Relaxed point defects in TeS2Sr3 (Immm)

Each is one defect in a periodic cell, named by the atoms that it adds and removes. Nearby atoms may have rearranged, and its site needn't be the most stable one. Unless it was free, the lattice is the bulk crystal's, which may come from another functional.

One S vacancy (S15Sr24Te8, charge +2), loosely relaxed in r2SCAN+rVV10:
47
Lattice="8.768 0 -6.2963 -8.768 0 -6.2963 0 13.2465 0" pbc="T T T"
S -2.187 2.185 -9.496
S 2.188 2.185 -9.494
Te -2.146 6.556 -9.49
Te 2.147 6.554 -9.492
Sr 0.002 9.03 -9.47
S -2.188 11.055 -9.468
S 2.189 11.057 -9.468
Sr 0 13.225 -9.455
Sr -0.001 4.144 -9.179
Te 0.002 0.064 -6.302
Sr -6.401 2.309 -6.302
Sr 6.407 2.312 -6.301
Sr -2.231 2.406 -6.299
Sr 2.229 2.406 -6.303
S 0 4.435 -6.3
S -4.404 4.473 -6.299
S 4.403 4.472 -6.299
Sr -2.186 6.671 -6.299
Sr 2.183 6.675 -6.3
Sr -6.344 6.847 -6.301
Sr 6.342 6.846 -6.301
S -0.003 8.778 -6.3
S -4.324 8.871 -6.3
S 4.326 8.871 -6.3
Sr -2.127 10.845 -6.301
Sr 2.126 10.839 -6.3
Sr -6.606 10.879 -6.3
Sr 6.607 10.877 -6.3
Te -4.332 13.203 -6.301
Te 4.331 13.203 -6.301
Sr 0.001 4.143 -3.421
Sr -4.383 4.202 -3.153
Sr 4.384 4.202 -3.151
Sr -4.384 9.049 -3.151
Sr 4.383 9.049 -3.152
Sr -4.384 13.206 -3.155
S -2.186 2.185 -3.109
S 2.188 2.184 -3.107
Te -2.144 6.556 -3.108
Te 2.145 6.555 -3.107
Sr 0.001 9.031 -3.129
S -2.188 11.056 -3.134
S 2.188 11.057 -3.134
Sr 0 13.224 -3.148
Sr 4.384 13.206 -3.15
Te 0.001 0.135 -0.006
S 0.002 8.788 -0.004

One S vacancy (S15Sr24Te8, charge +1, atomic moments summing to 0.2 μB), loosely relaxed in r2SCAN+rVV10:
47
Lattice="8.768 0 -6.2963 -8.768 0 -6.2963 0 13.2465 0" pbc="T T T"
S -2.191 2.177 -9.46
S 2.192 2.177 -9.459
Te -2.165 6.587 -9.467
Te 2.166 6.586 -9.467
Sr 0.001 9.038 -9.455
S -2.192 11.059 -9.456
S 2.193 11.059 -9.456
Sr 0 13.235 -9.453
Sr 0 4.169 -9.277
Te 0 0.031 -6.3
Sr -6.528 2.397 -6.301
Sr -2.219 2.404 -6.3
Sr 2.22 2.403 -6.301
Sr 6.529 2.397 -6.3
S 0 4.427 -6.301
S -4.391 4.46 -6.301
S 4.391 4.46 -6.301
Sr -6.441 6.747 -6.3
Sr -2.19 6.656 -6.3
Sr 2.189 6.656 -6.3
Sr 6.44 6.746 -6.3
S -4.36 8.829 -6.301
S 0 8.797 -6.301
S 4.361 8.829 -6.301
Sr -2.166 10.845 -6.3
Sr 2.166 10.845 -6.3
Sr -6.593 10.86 -6.3
Sr 6.594 10.86 -6.301
Te -4.38 13.245 -6.3
Te 4.38 13.245 -6.3
Sr 0 4.169 -3.325
Sr -4.383 4.2 -3.153
Sr 4.384 4.2 -3.153
Sr -4.384 9.043 -3.153
Sr 4.384 9.043 -3.152
Sr -4.383 13.227 -3.152
Sr 4.384 13.226 -3.152
S -2.191 2.177 -3.142
S 2.192 2.177 -3.141
Te -2.164 6.585 -3.132
Te 2.165 6.585 -3.132
Sr 0 9.038 -3.145
S -2.192 11.058 -3.145
S 2.193 11.059 -3.145
Sr 0 13.234 -3.148
Te 0 0.056 -0.004
S 0.001 8.794 -0.004

One Te vacancy (S16Sr24Te7, charge +2), loosely relaxed in r2SCAN+rVV10:
47
Lattice="8.768 0 -6.2963 -8.768 0 -6.2963 0 13.2465 0" pbc="T T T"
S -2.154 2.14 -9.53
S 2.16 2.141 -9.526
Te -2.194 6.622 -9.455
Te 2.197 6.622 -9.455
S -2.156 11.104 -9.526
S 2.161 11.104 -9.528
Sr 0.002 4.216 -9.448
Sr 0.003 9.03 -9.444
Sr 0.003 13.245 -9.438
Te 0.002 -0.001 -6.301
Te 4.495 -0.001 -6.302
Sr -2.195 2.41 -6.298
Sr 2.201 2.411 -6.306
Sr -6.481 2.543 -6.303
Sr 6.485 2.542 -6.302
S 0.002 4.403 -6.299
S -4.346 4.455 -6.3
S 4.351 4.455 -6.301
Sr -6.575 6.622 -6.3
Sr -2.145 6.622 -6.299
Sr 2.15 6.622 -6.299
Sr 6.579 6.622 -6.301
S -4.347 8.79 -6.3
S 0.003 8.842 -6.299
S 4.352 8.79 -6.3
Sr -6.481 10.703 -6.3
Sr 6.486 10.702 -6.301
Sr -2.195 10.834 -6.302
Sr 2.2 10.834 -6.298
Te -4.493 13.245 -6.303
Sr 0.003 -0.001 -3.165
Sr 4.387 -0.001 -3.154
Sr -4.381 4.215 -3.153
Sr 0.003 4.215 -3.16
Sr 4.386 4.214 -3.154
Sr -4.381 9.029 -3.152
Sr 0.002 9.028 -3.158
Sr 4.387 9.029 -3.152
Sr -4.381 13.245 -3.154
S -2.156 2.14 -3.077
S 2.16 2.14 -3.073
Te -2.193 6.623 -3.144
Te 2.198 6.622 -3.144
S -2.155 11.104 -3.073
S 2.161 11.104 -3.076
S 0.002 4.38 -0.002
S 0.002 8.865 -0.004

One Te vacancy (S16Sr24Te7, charge +1, atomic moments summing to 0.2 μB), loosely relaxed in r2SCAN+rVV10:
47
Lattice="8.768 0 -6.2963 -8.768 0 -6.2963 0 13.2465 0" pbc="T T T"
Sr 0.002 -0.001 -9.536
S -2.169 2.155 -9.496
S 2.174 2.156 -9.495
Te -2.194 6.622 -9.451
Te 2.198 6.622 -9.451
S -2.169 11.089 -9.496
S 2.174 11.089 -9.496
Sr 0.002 4.213 -9.442
Sr 0.003 9.031 -9.441
Te 0.002 0 -6.301
Te 4.449 -0.001 -6.302
Sr -6.568 2.443 -6.302
Sr -2.191 2.411 -6.301
Sr 2.195 2.41 -6.303
Sr 6.574 2.443 -6.302
S -4.386 4.424 -6.3
S 0.002 4.43 -6.3
S 4.39 4.423 -6.301
Sr -6.573 6.622 -6.301
Sr -2.183 6.622 -6.3
Sr 2.187 6.622 -6.3
Sr 6.577 6.622 -6.301
S -4.386 8.821 -6.3
S 0.002 8.815 -6.3
S 4.391 8.821 -6.3
Sr -6.569 10.802 -6.301
Sr -2.19 10.834 -6.301
Sr 2.195 10.834 -6.3
Sr 6.574 10.801 -6.302
Te -4.442 13.245 -6.301
Sr -4.381 -0.001 -3.153
Sr 4.386 -0.001 -3.153
Sr -4.381 4.204 -3.153
Sr 0.003 4.214 -3.16
Sr 4.386 4.204 -3.153
Te -2.194 6.622 -3.15
Sr -4.382 9.04 -3.152
Sr 0.002 9.031 -3.159
Sr 4.387 9.04 -3.152
Sr 0.002 -0.001 -3.066
S -2.169 2.156 -3.108
S 2.174 2.155 -3.106
Te 2.199 6.622 -3.15
S -2.169 11.089 -3.107
S 2.174 11.089 -3.108
S 0.003 4.415 -0.003
S 0.002 8.829 -0.004

One Sr vacancy (S16Sr23Te8, charge -2), relaxed in r2SCAN+rVV10:
47
Lattice="8.768 0 -6.2963 -8.768 0 -6.2963 0 13.2465 0" pbc="T T T"
Sr -4.353 4.202 -9.451
Sr 4.345 4.201 -9.45
Sr -0.005 0.144 -9.449
S -2.312 2.084 -9.45
S 2.304 2.083 -9.449
Te -2.165 6.604 -9.448
Te 2.154 6.603 -9.448
Sr -4.356 9.02 -9.448
Sr -0.004 9.016 -9.446
Sr 4.347 9.019 -9.447
S -2.187 11.072 -9.448
S 2.178 11.072 -9.448
Sr -2.154 2.464 -6.415
Sr 2.148 2.464 -6.415
Te -4.387 0.002 -6.3
Te 4.381 0.002 -6.3
S -4.386 4.444 -6.3
S 4.381 4.444 -6.3
Sr -6.622 6.579 -6.277
Sr -2.148 6.577 -6.325
Sr 2.146 6.579 -6.324
Sr 6.621 6.577 -6.276
S -4.388 8.818 -6.299
S -0.003 8.815 -6.288
S 4.38 8.818 -6.3
Sr -6.573 10.828 -6.284
Sr -2.202 10.828 -6.315
Sr 2.195 10.828 -6.315
Sr 6.566 10.828 -6.285
Te -0.003 13.237 -6.301
Sr -6.621 2.463 -6.191
Sr 6.615 2.463 -6.192
S -0.003 4.462 -6.097
Sr -4.358 0.018 -3.152
Sr 4.35 0.018 -3.152
Sr -0.004 0.052 -3.152
S -2.197 2.175 -3.15
S 2.19 2.175 -3.151
Sr -0.003 4.213 -3.153
Te -2.222 6.653 -3.153
Te 2.214 6.653 -3.152
Sr -0.004 9.034 -3.151
S -2.181 11.06 -3.153
S 2.173 11.06 -3.152
S -0.002 4.463 -0.208
S -0.003 8.814 -0.016
Te -0.003 13.237 -0.004

One Sr vacancy (S16Sr23Te8, charge -1, atomic moments summing to 0.5 μB), relaxed in r2SCAN+rVV10:
47
Lattice="8.768 0 -6.2963 -8.768 0 -6.2963 0 13.2465 0" pbc="T T T"
Sr -0.004 0.183 -9.449
S -2.31 2.089 -9.45
S 2.302 2.09 -9.449
Sr -4.347 4.157 -9.448
Sr 4.34 4.157 -9.449
Te -1.911 6.512 -9.448
Te 1.9 6.508 -9.447
Sr -4.332 9.04 -9.448
Sr 4.325 9.04 -9.449
Sr -0.003 9.155 -9.449
S -2.202 11.076 -9.448
S 2.195 11.077 -9.449
Sr -2.146 2.466 -6.405
Sr 2.139 2.466 -6.405
Te -4.387 0.013 -6.3
Te 4.38 0.012 -6.3
S -4.387 4.461 -6.3
S 4.38 4.461 -6.3
Sr -6.622 6.587 -6.311
Sr -2.151 6.586 -6.289
Sr 2.146 6.587 -6.288
Sr 6.616 6.586 -6.312
S -4.386 8.787 -6.3
S -0.003 8.819 -6.286
S 4.381 8.787 -6.301
Sr -6.566 10.841 -6.308
Sr -2.208 10.841 -6.291
Sr 2.201 10.841 -6.292
Sr 6.56 10.841 -6.309
Te -0.003 13.23 -6.3
Sr -6.628 2.466 -6.196
Sr 6.622 2.467 -6.197
S -0.003 4.486 -6.087
Sr -4.353 0.02 -3.152
Sr 4.345 0.019 -3.152
Sr -0.003 0.055 -3.153
S -2.197 2.175 -3.153
S 2.19 2.176 -3.152
Sr -0.004 4.21 -3.153
Te -2.295 6.641 -3.152
Te 2.286 6.643 -3.152
Sr -0.004 9.014 -3.152
S -2.194 11.033 -3.152
S 2.186 11.032 -3.152
S -0.003 4.486 -0.219
S -0.003 8.819 -0.019
Te -0.003 13.23 -0.006

One interstitial Te atom (S16Sr24Te9, charge -2), loosely relaxed in r2SCAN+rVV10:
49
Lattice="8.768 0 -6.2963 -8.768 0 -6.2963 0 13.2465 0" pbc="T T T"
S 0.025 8.758 -12.556
Te 0.075 0.103 -12.491
S -2.198 2.217 -9.502
Sr -0.015 4.162 -9.47
Te -2.15 6.549 -9.489
Te 2.142 6.539 -9.467
Sr -0.003 9.017 -9.475
S -2.229 11.082 -9.543
Sr -0.029 0.013 -9.366
S 2.191 2.217 -9.422
Sr -4.387 4.209 -9.44
Sr 4.385 4.191 -9.442
S 1.778 11.118 -8.981
Sr 4.345 8.731 -8.917
S -4.4 8.428 -6.931
Sr -6.593 10.835 -6.582
Sr -2.125 10.838 -6.636
Te -4.393 0.34 -6.512
Te 4.379 0.029 -6.35
Sr 2.188 2.426 -6.307
Sr 6.578 2.419 -6.309
Sr -6.578 2.514 -6.306
Sr -2.198 2.504 -6.307
S -4.385 4.499 -6.256
S 0.003 4.455 -6.342
S 4.383 4.46 -6.307
Sr 2.119 6.595 -6.296
Sr 6.641 6.604 -6.294
Sr -6.541 6.657 -6.346
Sr -2.243 6.67 -6.335
S -0.014 8.757 -6.271
Te -0.066 0.101 -6.198
Sr 2.123 10.884 -6.209
Sr 6.649 10.884 -6.206
S 4.381 8.764 -6.141
Te -4.313 10.696 -4.657
Sr 4.38 8.98 -3.298
Sr 4.385 0.029 -3.229
Sr -4.374 0.07 -3.203
S 2.192 2.232 -3.209
Sr -0.001 4.176 -3.179
Te -2.164 6.564 -3.161
Te 2.142 6.552 -3.198
Sr -0.006 9.032 -3.168
S 2.237 11.082 -3.231
Sr 0.056 0.024 -3.063
S -2.188 2.217 -3.132
S -1.738 11.153 -2.647
S -0.02 4.456 -0.047

One interstitial Sr atom (S16Sr25Te8, charge +2), relaxed in r2SCAN+rVV10:
49
Lattice="8.768 0 -6.2963 -8.768 0 -6.2963 0 13.2465 0" pbc="T T T"
Te 0.006 0.002 -12.503
Sr 2.193 0.005 -10.266
Sr -0.065 4.309 -9.461
Te -2.254 6.624 -9.477
Te 2.193 6.624 -9.46
Sr -0.066 8.938 -9.461
S -2.385 2.264 -9.429
S 2.194 2.537 -9.404
S 2.191 10.715 -9.413
S -2.387 10.981 -9.429
Sr -0.824 13.244 -9.354
Sr -6.575 2.622 -6.458
Te 0.031 0.001 -6.366
Te 4.352 0 -6.368
Sr 2.193 2.483 -6.363
Sr -6.576 10.627 -6.45
Sr 2.192 10.766 -6.365
Sr -2.18 2.51 -6.289
Sr 6.565 2.51 -6.289
S -4.362 4.48 -6.314
S -0.003 4.462 -6.317
S 4.388 4.463 -6.317
Sr -6.575 6.622 -6.293
Sr -2.179 6.624 -6.328
Sr 2.192 6.623 -6.32
Sr 6.565 6.624 -6.329
S -4.363 8.767 -6.313
S -0.001 8.785 -6.317
S 4.386 8.785 -6.318
Sr -2.18 10.737 -6.288
Sr 6.565 10.737 -6.289
Te -4.39 0.001 -6.207
Sr 0.191 -0.001 -3.17
Sr 4.194 -0.001 -3.171
S 2.192 2.198 -3.163
Sr -4.316 4.31 -3.165
Sr 0.052 4.286 -3.208
Sr 4.333 4.284 -3.208
Te -2.13 6.625 -3.181
Sr -4.317 8.939 -3.164
Sr 0.053 8.962 -3.205
Sr 4.331 8.962 -3.206
S 2.192 11.049 -3.161
Sr -3.559 0.001 -3.058
S -1.995 2.265 -3.133
Te 2.194 6.623 -3.148
S -1.997 10.983 -3.132
S -0.02 4.479 -0.017
S -0.019 8.767 -0.017

S in place of one Sr atom (S17Sr23Te8, charge +2), loosely relaxed in r2SCAN+rVV10:
48
Lattice="8.768 0 -6.2963 -8.768 0 -6.2963 0 13.2465 0" pbc="T T T"
Te 2.166 6.612 -9.745
S -2.169 2.18 -9.516
S 2.183 2.19 -9.466
Te -2.163 6.609 -9.474
S -2.172 11.042 -9.514
S 2.184 11.033 -9.466
Sr 0.02 13.233 -9.452
Sr -4.368 4.175 -9.35
Sr -4.369 9.045 -9.352
Sr -0.007 4.186 -9.303
Sr -0.008 9.038 -9.306
Sr 6.472 2.33 -6.296
Sr -6.495 2.416 -6.296
Sr -2.175 2.37 -6.296
Sr 2.17 2.404 -6.296
S -4.319 4.334 -6.296
S 4.315 4.448 -6.296
S 0.009 4.459 -6.296
S -8.531 4.913 -6.296
S -7.305 6.611 -6.296
Sr -2.403 6.61 -6.296
Sr 2.115 6.61 -6.296
Sr 6.28 6.612 -6.296
S -8.531 8.321 -6.296
S 0.006 8.759 -6.296
S 4.314 8.773 -6.296
S -4.318 8.89 -6.296
Sr -6.498 10.808 -6.296
Sr 2.167 10.814 -6.296
Sr -2.173 10.856 -6.296
Sr 6.474 10.888 -6.296
Te -8.765 13.237 -6.296
Te -4.372 13.236 -6.296
Te 0.014 13.236 -6.296
Te 4.326 13.235 -6.296
Sr -0.008 4.186 -3.289
Sr -0.008 9.037 -3.287
Sr -4.368 4.175 -3.242
Sr -4.37 9.045 -3.24
Sr -4.399 13.235 -3.159
S -2.169 2.18 -3.076
S 2.183 2.19 -3.127
Te -2.163 6.61 -3.118
S -2.172 11.042 -3.078
S 2.184 11.032 -3.127
Sr 0.02 13.233 -3.14
Sr 4.368 13.235 -3.136
Te 2.166 6.611 -2.848

S in place of one Sr atom (S17Sr23Te8, charge -2), relaxed in r2SCAN+rVV10:
48
Lattice="8.768 0 -6.2963 -8.768 0 -6.2963 0 13.2465 0" pbc="T T T"
S -0.698 2.719 -9.452
Te 2.174 6.611 -9.45
Sr -4.327 9.038 -9.45
S 2.243 11.048 -9.45
S -2.164 11.096 -9.451
S -2.723 2.148 -9.447
S 2.456 2.081 -9.447
Te -2.169 6.607 -9.45
Sr 0.009 9.001 -9.45
Sr 0.187 13.238 -9.449
Sr -2.068 2.537 -6.52
Sr 2.158 2.505 -6.46
Te 0.018 0.002 -6.296
Te -4.351 0.053 -6.312
Te 4.421 0.053 -6.294
S -4.362 4.492 -6.31
S 4.408 4.492 -6.292
Sr -6.59 6.622 -6.275
Sr -2.114 6.618 -6.321
Sr 2.176 6.62 -6.33
Sr 6.653 6.62 -6.283
S -8.75 8.858 -6.3
S -4.359 8.85 -6.306
S 0.018 8.858 -6.304
S 4.408 8.85 -6.298
Sr -6.539 10.854 -6.285
Sr -2.184 10.866 -6.328
Sr 2.229 10.855 -6.32
Sr 6.584 10.865 -6.277
Sr -6.612 2.509 -6.125
Sr 6.702 2.539 -6.071
S 0.047 4.545 -6.062
Sr -4.252 0.046 -3.154
Sr -0.001 0.103 -3.155
S -2.143 2.214 -3.159
S 2.206 2.197 -3.163
Sr 0.009 4.235 -3.154
Sr 4.249 4.383 -3.151
Te -2.192 6.684 -3.155
Te 2.158 6.766 -3.153
Sr -4.381 9.021 -3.153
Sr -0.027 9.088 -3.155
S -2.167 11.092 -3.155
S 2.165 11.057 -3.155
Sr 4.218 13.163 -3.155
Sr -4.355 4.231 -3.149
S 0.047 4.545 -0.247
Te 0.018 0.004 -0.013

S in place of one Sr atom (S17Sr23Te8, charge -4), relaxed in r2SCAN+rVV10:
48
Lattice="8.768 0 -6.2963 -8.768 0 -6.2963 0 13.2465 0" pbc="T T T"
S 0.033 8.781 -12.553
Te 0.024 0.01 -12.514
S -1.301 3.821 -10.574
Sr -4.006 4.19 -9.595
Sr -0.35 1.312 -9.53
Te 2.071 6.663 -9.514
S -2.289 11.1 -9.456
S 2.44 2.154 -9.436
Sr 4.321 4.317 -9.441
Sr 4.397 8.981 -9.388
Sr -0.016 9.159 -9.398
S 2.28 10.993 -9.362
Sr 4.344 13.195 -9.358
Te -2.26 6.948 -9.26
S -2.948 1.805 -8.628
Sr 6.681 2.51 -6.56
Te 0.007 0.02 -6.433
Sr 2.21 2.451 -6.377
S 4.367 4.468 -6.416
Sr -6.412 6.603 -6.363
Sr 2.234 6.611 -6.389
Sr -2.188 10.839 -6.371
Sr 2.196 10.879 -6.351
Sr -6.447 2.444 -6.318
S 4.344 8.884 -6.289
Te 4.471 0.041 -6.209
S -4.292 4.524 -6.161
S 0.032 4.456 -6.248
Sr -2.08 6.596 -6.21
S -4.358 8.842 -6.226
S 0.024 8.85 -6.23
Sr 6.59 10.793 -6.216
Sr -2.207 2.436 -6.078
Sr -6.596 10.792 -6.124
Te -4.438 13.088 -6.137
Sr 7.05 6.201 -5.976
Sr 0.128 4.217 -3.353
S 2.157 2.097 -3.281
Te 2.298 6.653 -3.252
Sr -0.028 0.018 -3.176
S -2.183 2.178 -3.162
Sr 4.325 9.124 -3.198
Sr -0.007 8.974 -3.099
S -2.15 11.04 -3.103
S 2.034 11.028 -3.091
Sr 4.131 13.086 -3.06
Te -2.157 6.606 -2.972
S 0.453 4.492 -0.621

S in place of one Sr atom (S17Sr23Te8, charge -1, atomic moments summing to 0.6 μB), loosely relaxed in r2SCAN+rVV10:
48
Lattice="8.768 0 -6.2963 -8.768 0 -6.2963 0 13.2465 0" pbc="T T T"
Sr 0.177 0.021 -9.45
S -0.713 2.844 -9.456
Te 2.115 6.586 -9.45
Sr -4.318 9.024 -9.45
S -2.17 11.085 -9.45
S 2.238 11.075 -9.45
S -2.66 2.111 -9.444
S 2.412 2.091 -9.449
Te -1.999 6.508 -9.447
Sr 0.028 9.071 -9.45
Sr -2.083 2.534 -6.446
Sr 2.156 2.511 -6.438
Te -8.753 0.014 -6.302
Te 0.013 0.015 -6.305
Te -4.355 0.058 -6.312
Te 4.416 0.06 -6.294
S -4.358 4.498 -6.317
S 4.411 4.498 -6.284
Sr -6.594 6.627 -6.296
Sr -2.12 6.63 -6.292
Sr 2.173 6.626 -6.308
Sr 6.648 6.63 -6.31
S -4.355 8.831 -6.32
S 4.412 8.831 -6.284
S -8.753 8.858 -6.298
S 0.015 8.859 -6.305
Sr -6.541 10.861 -6.299
Sr -2.185 10.877 -6.316
Sr 2.227 10.863 -6.305
Sr 6.583 10.876 -6.288
Sr -6.613 2.511 -6.161
Sr 6.687 2.534 -6.148
S 0.037 4.551 -6.059
Sr -4.269 0.038 -3.154
Sr -0.006 0.089 -3.155
S -2.153 2.212 -3.155
S 2.21 2.189 -3.155
Sr -4.362 4.201 -3.151
Sr 0.018 4.232 -3.153
Sr 4.267 4.341 -3.151
Te -2.244 6.67 -3.153
Te 2.196 6.747 -3.155
Sr -4.392 9.053 -3.154
Sr -0.026 9.073 -3.154
S 2.176 11.039 -3.154
S -2.171 11.082 -3.154
Sr 4.205 13.15 -3.155
S 0.038 4.551 -0.247

S in place of one Sr atom (S17Sr23Te8, charge -3, atomic moments summing to 0.6 μB), relaxed in r2SCAN+rVV10:
48
Lattice="8.768 0 -6.2963 -8.768 0 -6.2963 0 13.2465 0" pbc="T T T"
S -1.132 3.424 -10.364
Sr -0.184 0.638 -9.491
Sr -4.1 4.191 -9.535
Te 2.116 6.662 -9.479
S -2.209 11.144 -9.457
S 2.411 2.121 -9.403
Sr 4.335 4.294 -9.442
Sr 4.374 9.028 -9.414
Sr 0.004 9.129 -9.42
S 2.229 11.077 -9.405
Sr 4.383 13.225 -9.398
Te -2.206 6.847 -9.342
S -2.695 1.831 -8.824
Sr 6.654 2.476 -6.504
Sr 2.176 2.483 -6.391
S 4.39 4.473 -6.366
Sr 2.194 6.618 -6.351
Te 0.037 0.002 -6.348
Sr -6.51 6.626 -6.319
Sr -2.111 6.602 -6.259
S -8.745 8.815 -6.283
S 4.387 8.85 -6.293
S -4.357 8.854 -6.266
S 0.014 8.854 -6.252
Sr 6.587 10.818 -6.251
Sr -2.192 10.873 -6.326
Sr 2.213 10.854 -6.34
Te -8.736 13.217 -6.318
Te 4.439 0.036 -6.239
S -4.354 4.501 -6.22
S 0.029 4.502 -6.158
Sr -6.566 10.821 -6.196
Te -4.435 13.22 -6.209
Sr -6.613 2.514 -6.134
Sr -2.175 2.473 -6.146
Sr 6.79 6.425 -6.142
Sr 0.101 4.261 -3.26
Sr 0.005 0.06 -3.187
S -2.168 2.206 -3.172
S 2.202 2.187 -3.218
Te 2.303 6.667 -3.196
Sr 4.392 9.116 -3.163
Te -2.191 6.66 -3.064
Sr 0.007 9.008 -3.126
S 2.101 11.041 -3.128
S -2.152 11.068 -3.138
Sr 4.158 13.16 -3.09
S 0.194 4.56 -0.44

Te in place of one Sr atom (S16Sr23Te9, charge +2), relaxed in r2SCAN+rVV10:
48
Lattice="8.768 0 -6.2963 -8.768 0 -6.2963 0 13.2465 0" pbc="T T T"
Te 2.188 6.603 -9.587
S 2.191 2.177 -9.452
S -2.191 11.037 -9.451
S 2.186 11.038 -9.452
S -2.197 2.184 -9.449
Sr -0.009 4.172 -9.375
Sr 4.387 4.177 -9.392
Te -2.191 6.589 -9.445
Sr -0.014 9.037 -9.419
Sr 4.393 9.04 -9.434
Sr 0.014 13.222 -9.444
Sr 4.364 13.218 -9.446
Te -4.381 -0.001 -6.296
Sr -6.577 2.38 -6.296
Sr -2.175 2.373 -6.296
Sr 2.183 2.373 -6.296
Sr 6.535 2.357 -6.296
S -0.001 4.443 -6.296
S 4.373 4.439 -6.296
S -8.508 4.696 -6.296
S -4.635 4.666 -6.296
Te -6.615 6.525 -6.296
Sr -2.207 6.646 -6.296
Sr 2.183 6.608 -6.296
Sr 6.543 6.643 -6.296
S -8.628 8.617 -6.296
S -4.495 8.668 -6.296
S 0.005 8.759 -6.296
S 4.367 8.762 -6.296
Sr -6.573 10.803 -6.296
Sr -2.205 10.814 -6.296
Sr 2.183 10.815 -6.296
Sr 6.573 10.815 -6.296
Te -0.023 13.225 -6.296
Te 4.387 13.218 -6.296
Te 8.759 13.243 -6.296
Sr -0.01 4.172 -3.217
Sr 4.387 4.177 -3.201
Sr -0.014 9.037 -3.173
Sr 4.393 9.04 -3.158
S -2.197 2.184 -3.143
S 2.191 2.177 -3.14
Te -2.191 6.589 -3.147
S -2.191 11.037 -3.141
S 2.186 11.038 -3.14
Sr 0.014 13.222 -3.148
Sr 4.364 13.218 -3.147
Te 2.188 6.603 -3.006

Te in place of one Sr atom (S16Sr23Te9, charge -2), loosely relaxed in r2SCAN+rVV10:
48
Lattice="8.768 0 -6.2963 -8.768 0 -6.2963 0 13.2465 0" pbc="T T T"
Te -0.864 3.464 -10.374
Sr 0.015 0.242 -9.481
Sr -4.241 4.219 -9.473
Sr 4.319 4.264 -9.455
Te 2.112 6.631 -9.452
S -2.184 11.136 -9.451
S 2.462 2.034 -9.382
Sr 4.36 9.006 -9.426
Sr -0.008 9.07 -9.431
S 2.195 11.08 -9.427
Te -2.26 6.836 -9.344
S -2.418 1.952 -8.975
Sr 6.535 2.374 -6.609
Sr 2.154 2.462 -6.401
S 4.368 4.439 -6.344
Sr -6.521 6.641 -6.28
Sr -2.127 6.59 -6.264
Sr 2.168 6.589 -6.324
S -8.751 8.804 -6.284
S -4.374 8.848 -6.258
S 0.01 8.823 -6.252
S 4.385 8.814 -6.291
Sr -2.187 10.839 -6.312
Sr 2.195 10.818 -6.322
Sr 6.585 10.799 -6.274
Te -4.387 13.245 -6.268
Te 0.022 13.224 -6.318
Te 4.394 13.229 -6.261
Sr -2.147 2.472 -6.166
S -4.381 4.463 -6.246
Sr 6.646 6.514 -6.172
Sr -6.57 10.829 -6.243
Sr -6.629 2.449 -6.104
S 0.022 4.486 -6.096
Sr 0.047 0.031 -3.18
S -2.151 2.186 -3.207
S 2.232 2.193 -3.165
Sr 0.079 4.248 -3.19
Te 2.261 6.667 -3.154
Sr 4.385 9.114 -3.15
Te -2.197 6.644 -3.078
Sr 0.004 9.015 -3.122
S -2.16 11.043 -3.145
S 2.151 11.063 -3.138
Sr -4.339 13.177 -3.138
Sr 4.268 13.203 -3.117
S 0.117 4.545 -0.281
Te 0 13.195 -0.051

Te in place of one Sr atom (S16Sr23Te9, charge -4), relaxed in r2SCAN+rVV10:
48
Lattice="8.768 0 -6.2963 -8.768 0 -6.2963 0 13.2465 0" pbc="T T T"
S -0.003 8.804 -12.559
Te 0.01 3.609 -10.004
Sr 0.008 0.451 -9.46
Sr -4.378 4.195 -9.43
Sr 4.371 4.195 -9.433
Te -2.251 6.765 -9.389
Te 2.255 6.774 -9.386
Sr -4.4 9.08 -9.431
Sr 0.001 9.062 -9.412
Sr 4.398 9.083 -9.43
S -2.206 11.078 -9.432
S 2.203 11.083 -9.432
S -2.743 1.873 -9.294
S 2.746 1.866 -9.289
Sr -2.143 2.488 -6.494
Sr 2.143 2.487 -6.495
Sr -2.209 10.856 -6.359
Sr 2.208 10.855 -6.359
S -4.398 4.467 -6.268
S 4.391 4.468 -6.265
Sr -2.173 6.617 -6.294
Sr 2.165 6.616 -6.295
S -4.391 8.849 -6.273
S 4.393 8.847 -6.272
S -0.001 8.851 -6.261
Te -4.431 13.233 -6.267
Te -0.001 13.231 -6.325
Te 4.43 13.234 -6.265
S -0.003 4.599 -6.169
Sr -6.676 6.515 -6.223
Sr 6.66 6.523 -6.23
Sr -6.582 10.822 -6.206
Sr 6.58 10.826 -6.207
Sr -6.719 2.535 -5.986
Sr 6.72 2.541 -5.968
S -2.138 2.17 -3.278
S 2.136 2.17 -3.264
Sr -0.001 4.184 -3.336
Sr 0.001 0.083 -3.168
Te -2.236 6.679 -3.134
Te 2.237 6.678 -3.131
Sr 0.001 8.986 -3.126
S -2.085 11.012 -3.138
S 2.086 11.014 -3.139
Sr -4.126 13.15 -3.133
Sr 4.134 13.15 -3.134
S -0.009 4.623 -0.611
Te -0.001 13.192 -0.025
